Relaxed surfaces of BeCN2 (P63cm)

Miller indices refer to the conventional cell with roughly a = 7.3 Å, c = 4.2 Å. A slab's termination, or an adsorbate's site, needn't be the most stable one. Unless it was free, the lattice is the bulk crystal's, which may come from another functional.

A (10-10) slab (12 Be, 12 C and 24 N atoms), relaxed in r2SCAN with the first 20 atoms held:
48
Lattice="4.2642 0 0 0 7.2503 0 0 0 24.5752" pbc="T T F"
N 3.779 0.877 10.067
N 1.646 6.373 10.067
Be 2.141 0.81 10.184
Be 0.009 6.44 10.184
Be 0.009 1.62 11.586
N 1.646 1.754 11.586
C 2.133 3 11.586
N 3.517 3.12 11.586
N 1.384 4.13 11.586
C 0.001 4.25 11.586
N 3.779 5.496 11.586
Be 2.141 5.631 11.586
Be 2.141 0.81 12.989
Be 0.009 6.44 12.989
N 3.779 0.877 13.106
N 1.646 6.373 13.106
C 0.001 1.5 14.185
C 2.133 5.75 14.185
N 1.384 1.56 14.288
N 3.517 5.69 14.288
N 1.629 2.748 6.884
Be 0.067 2.979 6.934
Be 2.199 4.271 6.934
N 3.761 4.502 6.884
C 2.124 2.045 7.875
N 3.527 1.965 7.947
C 4.256 5.206 7.875
N 1.394 5.286 7.947
N 1.388 1.467 8.855
N 3.52 5.784 8.855
C 0.011 1.436 8.96
C 2.143 5.814 8.96
N 3.519 2.075 15.163
N 1.387 5.175 15.163
C 2.136 2.126 15.259
C 0.004 5.124 15.259
N 1.645 2.728 16.353
N 3.777 4.522 16.353
Be 0.01 2.788 16.532
Be 2.142 4.463 16.532
Be 2.188 1.867 17.678
Be 0.056 5.383 17.678
N 3.754 1.837 17.863
N 1.622 5.413 17.863
N 1.384 0.528 18.117
C 4.252 0.638 18.05
C 2.12 6.612 18.05
N 3.516 6.722 18.117

A (11-20) slab (18 Be, 18 C and 36 N atoms), relaxed in r2SCAN:
72
Lattice="4.2642 0 0 0 12.5579 0 0 0 26.301" pbc="T T F"
N 1.615 1.871 6.78
Be 0.056 1.725 6.923
N 3.518 3.159 7.032
C 2.128 3.039 7.091
N 1.387 4.096 7.564
Be 2.181 0.65 7.683
C 4.258 4.097 7.727
N 3.739 0.476 7.777
N 3.761 4.933 8.602
Be 2.194 4.828 8.77
C 4.248 0.14 8.932
N 1.389 0.106 9.021
N 3.513 12.426 10.044
Be 0.007 4.756 10.217
C 2.139 12.491 10.153
N 1.635 4.579 10.307
N 1.618 7.604 10.526
Be 0.052 7.477 10.671
N 3.516 3.396 10.949
C 2.134 3.503 10.938
C 2.109 8.713 11.022
Be 2.136 6.091 11.12
N 3.513 8.828 11.065
N 3.764 6.054 11.313
N 1.64 12.423 11.398
N 1.376 9.74 11.54
Be 0.005 12.392 11.534
C 4.26 2.457 11.598
N 1.383 2.567 11.558
C 0.001 9.825 11.624
Be 2.134 1.281 12.343
N 3.772 1.412 12.269
N 3.771 10.89 12.271
Be 2.134 11.013 12.324
C 4.263 5.96 12.549
N 1.384 5.929 12.634
N 3.516 5.929 13.667
C 2.131 5.96 13.752
Be 0.001 1.281 13.958
N 1.64 1.412 14.032
N 1.639 10.89 14.03
Be 0.002 11.013 13.977
C 2.128 2.457 14.703
N 3.516 2.567 14.743
C 2.134 9.825 14.677
N 3.508 9.74 14.761
Be 2.137 12.392 14.767
N 3.773 12.423 14.903
N 1.632 6.054 14.988
Be 0.004 6.091 15.181
N 1.381 8.828 15.236
C 4.241 8.713 15.279
N 1.384 3.396 15.352
C 0.002 3.503 15.363
Be 2.184 7.477 15.63
N 3.751 7.604 15.775
N 3.767 4.579 15.994
Be 2.139 4.756 16.084
C 0.006 12.491 16.148
N 1.381 12.426 16.257
N 3.521 0.106 17.28
C 2.116 0.14 17.369
Be 0.062 4.828 17.531
N 1.629 4.933 17.698
N 1.607 0.476 18.524
Be 0.049 0.65 18.618
C 2.126 4.097 18.574
N 3.519 4.096 18.737
C 4.26 3.039 19.21
N 1.386 3.159 19.269
Be 2.188 1.725 19.378
N 3.747 1.871 19.521

A (10-11) slab (18 Be, 18 C and 36 N atoms), relaxed in r2SCAN with the first 26 atoms held:
72
Lattice="7.2503 0 0 3.6252 7.59 0 0 0 23.996" pbc="T T F"
C 3 2.396 10.231
Be 5.631 2.401 10.238
C 8.751 5.744 10.535
N 6.373 0.866 10.682
N 8.128 4.578 10.738
Be 0.81 1.241 11.026
N 5.185 7.33 11.129
Be 6.44 4.759 11.213
N 3.12 3.173 11.375
N 5.496 3.321 11.592
N 8.81 6.607 11.621
C 5.75 0.247 11.691
C 4.25 3.594 11.995
Be 8.87 3.599 12.001
C 5.75 6.942 12.298
N 8.128 2.064 12.446
N 6.373 5.775 12.502
Be 6.44 2.438 12.789
N 5.69 0.938 12.893
Be 8.06 5.957 12.977
N 4.13 4.371 13.139
N 2.065 0.214 13.385
N 9.005 4.519 13.356
C 1.5 1.444 13.454
C 3 4.792 13.758
Be 5.631 4.797 13.765
N 7.552 2.862 6.525
C 8.238 3.601 7.134
N 9.629 6.152 7.082
Be 8.624 7.465 7.2
Be 6.192 2.619 7.647
N 4.966 4.641 7.73
Be 4.081 5.997 7.654
N 3.384 0.503 7.913
N 5.574 1.147 7.974
N 8.775 4.217 8.131
C 9.198 5.506 8.142
C 4.273 1.263 8.488
Be 1.941 0.782 8.621
C 5.653 4.506 8.811
N 4.456 7.139 8.86
N 6.421 3.371 9.066
Be 6.457 0.106 9.2
N 9.235 6.18 9.355
Be 8.019 3.497 9.502
N 4.138 2.041 9.631
N 1.775 2.041 9.765
N 5.663 5.395 9.921
C 5.096 6.573 9.947
C 5.172 0.53 14.066
N 6.405 3.344 14.195
Be 8.01 3.478 14.204
N 8.13 6.953 14.296
N 1.514 2.111 14.648
Be 6.491 7.241 14.818
N 3.1 5.538 14.928
N 5.316 1.348 15.091
C 5.777 2.645 15.221
N 5.487 5.73 15.198
Be 8.799 5.971 15.394
C 4.232 5.958 15.585
C 2.228 1.831 15.793
N 2.998 0.853 16.016
Be 6.205 4.585 16.174
N 7.923 4.818 16.309
N 5.513 3.111 16.407
Be 4.598 1.247 16.567
C 8.613 3.832 16.582
N 4.027 6.654 16.742
N 2.07 2.87 16.784
C 10.141 7.115 17.059
N 5.478 0.009 17.367
